Relaxed surfaces of Nb4Ta2C5 (C2/m)

Miller indices refer to the conventional cell with roughly a = 5.5 Å, b = 9.5 Å, c = 5.5 Å, beta = 109.5°. A slab's termination, or an adsorbate's site, needn't be the most stable one. Unless it was free, the lattice is the bulk crystal's, which may come from another functional.

A (131) slab (25 C, 20 Nb and 10 Ta atoms), relaxed in r2SCAN:
55
Lattice="7.0517 0 0 2.8379 8.5012 0 0 0 23.9977" pbc="T T F"
C 2.912 8.451 7.411
C 2.859 1.415 7.488
C 5.643 2.87 7.461
C 1.485 4.265 7.5
C 7.057 7.07 7.452
Nb 6.482 4.908 7.632
Nb 5.005 0.709 7.674
Nb 7.733 2.102 7.668
Ta 3.526 3.385 7.686
Nb 9.097 6.471 7.658
Ta 5.054 7.932 7.682
Nb 1.476 4.254 9.724
C 6.381 4.951 9.741
C 4.97 7.8 9.742
Nb 2.873 8.483 9.747
Nb 2.779 1.454 9.843
C 0.713 2.132 9.778
Ta 5.693 2.914 9.804
C 3.571 3.527 9.754
C 9.173 6.381 9.776
Ta 7.066 6.991 9.788
Nb 4.218 5.661 9.858
Nb 5.013 7.805 11.869
C 0 0 11.999
C 2.791 1.434 12.033
Ta 7.719 2.007 12.002
C 5.651 2.825 11.993
Nb 3.593 3.501 11.974
Nb 6.297 5 12.024
C 4.239 5.676 12.005
Ta 2.17 6.495 11.995
C 7.098 7.067 11.965
Nb 4.876 0.696 12.129
Nb 5.672 2.84 14.14
Ta 2.824 1.51 14.209
C 0.716 2.12 14.221
C 6.319 4.974 14.244
Ta 4.197 5.587 14.194
C 9.176 6.37 14.22
Nb 7.11 7.047 14.155
Nb 7.017 0.018 14.251
C 4.92 0.701 14.255
C 3.509 3.55 14.256
Nb 8.413 4.248 14.274
Ta 4.835 0.569 16.316
Nb 0.793 2.03 16.34
Ta 6.364 5.117 16.312
Nb 2.157 6.399 16.33
Nb 4.884 7.792 16.324
Nb 3.407 3.593 16.366
C 2.832 1.431 16.546
C 8.405 4.236 16.498
C 4.247 5.631 16.537
C 7.03 7.086 16.51
C 6.978 0.05 16.586

A (10-1) slab (25 C, 20 Nb and 10 Ta atoms), relaxed in r2SCAN:
55
Lattice="6.2816 0 0 0 9.4963 0 0 0 24.1249" pbc="T T F"
C 1.581 1.564 7.531
C 4.722 1.592 7.476
C 1.583 4.748 7.526
C 1.581 7.932 7.531
C 4.722 7.904 7.476
Ta 3.176 0 7.747
Ta 6.272 0 7.746
Nb 3.086 3.038 7.711
Nb 0.075 3.06 7.69
Nb 0.075 6.436 7.69
Nb 3.086 6.458 7.711
Ta 1.577 4.748 9.723
C 0.003 0 9.807
Nb 4.716 1.645 9.82
C 0.005 3.17 9.8
C 3.144 3.202 9.816
C 0.005 6.326 9.8
C 3.144 6.295 9.816
Nb 4.716 7.851 9.82
Nb 1.554 1.647 9.876
Nb 1.554 7.849 9.876
Ta 4.717 4.748 9.96
Ta 6.273 0 11.908
Nb 3.163 3.078 12.04
Nb 3.163 6.418 12.04
C 1.567 1.547 12.062
C 4.708 1.57 12.062
Nb 6.252 3.078 12.084
C 4.708 4.748 12.062
Nb 6.252 6.418 12.084
C 1.567 7.949 12.062
C 4.708 7.927 12.062
Ta 3.142 0 12.217
Nb 1.579 1.647 14.249
Ta 4.698 4.748 14.165
Nb 1.579 7.849 14.249
C 3.13 0 14.318
Nb 4.699 1.645 14.305
C 3.129 3.17 14.325
C 6.271 3.202 14.309
C 3.129 6.326 14.325
C 6.271 6.295 14.309
Nb 4.699 7.851 14.305
Ta 1.556 4.748 14.402
Ta 3.144 0 16.378
Ta 6.239 0 16.378
Nb 0.048 3.038 16.414
Nb 3.058 3.06 16.435
Nb 3.058 6.436 16.435
Nb 0.048 6.458 16.414
C 1.552 1.564 16.594
C 4.693 1.592 16.649
C 1.551 4.748 16.599
C 1.552 7.932 16.594
C 4.693 7.904 16.649

A (021) slab (15 C, 12 Nb and 6 Ta atoms), relaxed in r2SCAN:
33
Lattice="5.4765 0 0 0.8728 6.9975 0 0 0 24.6609" pbc="T T F"
Nb 2.577 2.396 7.583
C 1.733 0.548 7.714
C 0.922 3.507 8.113
Ta 1.762 5.617 8.182
Nb 5.452 1.515 8.567
C 5.495 6.449 8.823
Nb 4.676 4.347 9.18
C 3.634 2.381 9.432
Ta 2.893 0.32 9.641
C 2.728 5.371 9.99
Nb 1.857 3.388 10.26
Nb 0.85 6.238 10.987
C 5.455 4.284 11.186
Ta 4.463 2.34 11.493
C 3.665 0.284 11.713
Nb 3.583 5.31 11.932
C 2.738 3.222 12.33
Nb 1.893 1.134 12.729
C 1.812 6.16 12.948
Ta 1.013 4.104 13.167
C 5.498 2.16 13.475
Nb 4.627 0.205 13.674
Nb 3.619 3.055 14.401
C 2.749 1.073 14.671
Ta 2.583 6.123 15.02
C 1.842 4.063 15.229
Nb 0.801 2.097 15.481
C 6.33 6.992 15.838
Nb 5.501 4.929 16.094
Ta 3.714 0.827 16.479
C 4.554 2.937 16.548
C 3.744 5.896 16.947
Nb 2.9 4.047 17.078

A (11-1) slab (30 C, 24 Nb and 12 Ta atoms), relaxed in r2SCAN:
66
Lattice="5.4811 0 0 -1.8732 12.0341 0 0 0 27.0579" pbc="T T F"
C -1.598 11.948 7.562
Nb 1.888 0.997 8.316
Nb 2.843 4.074 8.31
Nb -0.863 10.15 8.282
Nb 3.765 7.076 8.367
C 3.695 2.222 8.712
C 4.593 5.175 8.712
C 0.051 8.157 8.695
C 0.897 11.186 8.808
Ta 4.646 0.26 9.238
Ta 0.909 6.279 9.448
Ta -0.072 3.31 9.573
Ta 1.714 9.291 9.579
C 0.889 1.359 10.115
C 1.823 4.362 10.149
C 2.697 7.383 10.14
C 3.619 10.385 10.133
Nb 2.675 2.498 10.818
Nb 3.558 5.47 10.848
Nb -0.987 8.483 10.828
Nb -0.141 11.472 10.854
C 4.571 3.53 11.486
C 0.896 9.571 11.489
Nb 0.108 1.625 12.174
Nb 0.956 4.599 12.221
Nb 1.901 7.643 12.188
Nb 2.769 10.6 12.228
C 1.815 2.731 12.866
C 2.741 5.724 12.883
C 3.621 8.747 12.872
C -0.943 11.743 12.886
Ta 3.693 3.805 13.394
Ta 0.009 9.821 13.402
Ta 2.676 0.831 13.656
Ta -1.008 6.847 13.664
C 4.546 1.905 14.186
C -0.055 4.928 14.175
C 0.87 7.921 14.192
C 1.755 10.943 14.172
Nb 5.397 0.052 14.83
Nb 1.73 6.053 14.837
Nb 0.784 3.009 14.869
Nb 2.578 9.027 14.884
C 1.789 1.081 15.569
C 3.596 7.122 15.572
Nb 3.673 2.169 16.229
Nb 4.608 5.183 16.21
Nb 0.01 8.154 16.24
Nb 0.953 11.215 16.204
C 4.547 0.267 16.925
C -0.012 3.269 16.918
C 0.862 6.291 16.909
C 1.797 9.293 16.943
Ta 0.972 1.361 17.479
Ta 2.757 7.342 17.485
Ta 1.777 4.373 17.61
Ta 3.521 10.392 17.82
C -0.085 11.5 18.25
C 3.574 5.477 18.346
C -1.01 8.43 18.346
C 2.634 2.495 18.363
Nb 4.401 3.576 18.691
Nb -0.158 6.578 18.748
Nb 0.797 9.656 18.742
Nb 3.549 0.502 18.776
C 2.41 10.738 19.496

A (15-2) slab (35 C, 28 Nb and 14 Ta atoms), relaxed in r2SCAN:
77
Lattice="8.3761 0 0 1.8405 10.2769 0 0 0 26.8995" pbc="T T F"
Nb 6.613 6.455 7.683
Ta 3.701 7.481 7.914
C 7.744 4.908 8.367
C 4.779 5.786 8.41
Nb 6.023 9.444 8.373
C 1.974 6.935 8.827
C 7.281 7.946 9.006
Nb 3.526 2.207 9.169
C 4.193 8.909 9.28
Ta 8.872 3.398 9.384
Nb 5.984 4.327 9.53
C 4.778 0.59 9.751
Nb 3.139 5.287 9.757
Ta 8.592 6.374 9.829
C 1.76 1.66 9.986
C 7.213 2.63 10.315
Nb 5.406 7.21 10.254
C 4.224 3.561 10.638
Nb 2.516 8.21 10.557
Ta 7.685 9.201 10.796
C 1.215 4.64 10.866
Nb 4.712 10.19 10.894
Nb 8.481 1.052 11.291
Ta 5.527 1.974 11.381
C 3.62 6.597 11.421
C 9.015 7.63 11.594
Nb 2.38 3.019 11.747
C 6.026 8.608 11.913
Nb 7.817 3.946 12.147
C 3.048 9.597 12.195
C 6.576 0.31 12.374
Ta 4.727 4.906 12.363
Nb 1.749 5.929 12.46
C 0.597 2.311 12.945
Nb 7.305 6.99 12.905
Ta 4.344 7.975 13.009
C 5.97 3.278 13.144
Nb 9.578 9.004 13.211
C 3.01 4.304 13.45
Nb 6.659 9.88 13.689
C 8.427 5.329 13.756
Ta 1.676 0.632 13.891
Nb 7.091 1.617 13.995
C 5.423 6.297 13.954
Nb 4.271 2.678 14.439
Ta 1.293 3.701 14.536
C 7.82 8.297 14.526
C 4.812 9.287 14.704
Nb 6.579 4.661 14.753
C 10.211 10.276 14.986
Nb 3.64 5.589 15.152
C 5.381 0.977 15.306
C 2.4 2.01 15.479
Ta 8.869 6.633 15.519
Nb 5.915 7.555 15.609
C 4.805 3.967 16.033
Nb 3.148 8.694 16.005
Ta 8.552 9.684 16.103
Nb 3.504 0.397 16.342
C 1.796 5.046 16.261
Nb 0.614 1.397 16.645
C 7.183 5.977 16.585
C 4.26 6.947 16.913
Ta 5.804 2.233 17.07
Nb 2.881 3.32 17.143
C 9.618 8.018 17.149
Nb 8.412 4.28 17.37
Ta 5.524 5.209 17.516
C 3.667 9.975 17.62
Nb 2.494 6.401 17.731
C 7.115 0.661 17.893
C 4.046 1.672 18.073
C 1.241 2.821 18.489
C 6.652 3.699 18.533
Nb 1.838 9.44 18.527
Ta 2.319 1.126 18.986
Nb 7.783 2.153 19.216

A (15-3) slab (40 C, 32 Nb and 16 Ta atoms), relaxed in r2SCAN with the first 41 atoms held:
88
Lattice="7.0517 0 0 1.5026 14.413 0 0 0 27.0421" pbc="T T F"
C 7.115 2.765 11.3
C 4.325 9.966 11.316
Nb 5.621 6.371 11.395
Nb 2.875 13.501 11.394
Nb 5.022 3.373 11.703
Nb 2.275 10.504 11.702
C 3.572 6.909 11.781
C 7.833 14.109 11.797
Ta 4.203 0.167 12.128
C 2.858 3.867 12.206
Ta 1.514 7.567 12.284
C 2.145 0.826 12.631
C 6.437 8.038 12.615
Nb 0.695 4.361 12.709
Nb 4.944 11.644 12.71
Nb 7.147 1.363 13.017
Nb 4.344 8.646 13.018
C 5.653 4.969 13.112
C 2.894 12.182 13.096
Ta 3.525 5.44 13.443
C 2.18 9.14 13.521
Ta 7.888 12.84 13.599
C 1.467 6.099 13.946
C 5.76 13.311 13.93
Nb 2.763 2.504 14.025
Nb 7.069 9.634 14.024
Nb 6.469 6.636 14.332
Nb 3.666 13.919 14.333
C 0.714 3.042 14.411
C 4.975 10.242 14.427
C 0 0 14.836
Ta 2.847 10.713 14.758
Ta 5.707 3.7 14.914
C 3.579 4.171 15.245
Nb 4.888 0.494 15.339
Nb 2.085 7.777 15.34
C 7.841 11.371 15.261
Nb 1.486 4.779 15.648
Nb 5.791 11.909 15.647
C 2.795 1.102 15.742
C 7.087 8.314 15.726
Nb 2.07 5.052 7.667
C 7.131 5.522 7.915
Ta 5.129 6.058 8.469
C 2.925 6.686 8.541
Nb 4.175 3.093 8.894
Nb 1.354 10.36 8.924
C 2.107 3.479 9.068
Nb 0.821 7.17 9.203
C 6.469 10.906 9.199
C 5.719 7.717 9.522
Ta 7.124 4.094 9.576
Ta 4.44 11.388 9.799
C 2.239 11.952 9.879
C 4.983 4.703 10.033
Nb 3.541 8.165 10.024
Nb 6.251 1.159 10.207
C 4.23 1.639 10.38
C 1.459 8.868 10.446
Nb 2.874 5.263 10.457
Nb 7.204 12.515 10.476
Ta 6.37 9.285 10.778
Ta 2.188 2.309 10.948
C 5.052 13.011 10.864
Ta 0.661 1.535 16.098
C 6.36 5.264 16.182
Ta 5.034 8.986 16.259
C 5.684 2.213 16.603
Nb 4.21 5.75 16.569
C 2.898 9.406 16.59
Nb 1.465 13.008 16.589
Nb 3.667 2.692 16.938
Nb 7.864 10.106 17.017
C 6.412 13.587 17.021
C 2.118 6.324 17.159
Ta 6.968 6.891 17.244
C 5.674 10.559 17.507
Ta 4.334 14.332 17.6
C 4.941 7.37 17.839
Nb 3.512 11.087 17.856
C 0.73 0.361 17.976
Nb 3.002 7.911 18.115
Nb 5.625 0.822 18.175
C 1.416 11.589 18.496
C 3.726 1.497 18.598
Ta 6.272 12.195 18.562
C 4.244 12.694 19.119
Nb 2.271 13.229 19.371
